Relaxed crystal structures

MnCo2Ru (F-43m), relaxed in r2SCAN:
{"group": "F-43m", "cell": {"a": 5.857}, "sites": [["Mn", "4a", 0, 0, 0], ["Co", "4b", 0.5, 0.5, 0.5], ["Co", "4c", 0.25, 0.25, 0.25], ["Ru", "4d", 0.75, 0.75, 0.75]]}

Y2Co15Ni2 (C2/m), relaxed in r2SCAN:
{"group": "C2/m", "cell": {"a": 9.363, "b": 8.395, "c": 6.153, "beta": 99.55}, "sites": [["Y", "4i", 0.3501, 0, 0.6657], ["Co", "4i", 0.0948, 0, 0.9057], ["Co", "2c", 0, 0, 0.5], ["Co", "4e", 0.25, 0.25, 0], ["Co", "4g", 0, 0.2779, 0], ["Co", "8j", 0.1509, 0.1446, 0.2978], ["Ni", "4i", 0.6518, 0, 0.8487], ["Co", "8j", 0.9033, 0.7554, 0.3436]]}

Y2Co15Ni2 (C2/m), relaxed in r2SCAN:
{"group": "C2/m", "cell": {"a": 9.504, "b": 8.242, "c": 6.191, "beta": 100.12}, "sites": [["Y", "4i", 0.3461, 0, 0.6639], ["Co", "4i", 0.0954, 0, 0.9086], ["Co", "2c", 0, 0, 0.5], ["Co", "4e", 0.25, 0.25, 0], ["Ni", "4g", 0, 0.2862, 0], ["Co", "8j", 0.1484, 0.1462, 0.3003], ["Co", "4i", 0.6546, 0, 0.8437], ["Co", "8j", 0.9076, 0.7529, 0.3395]]}
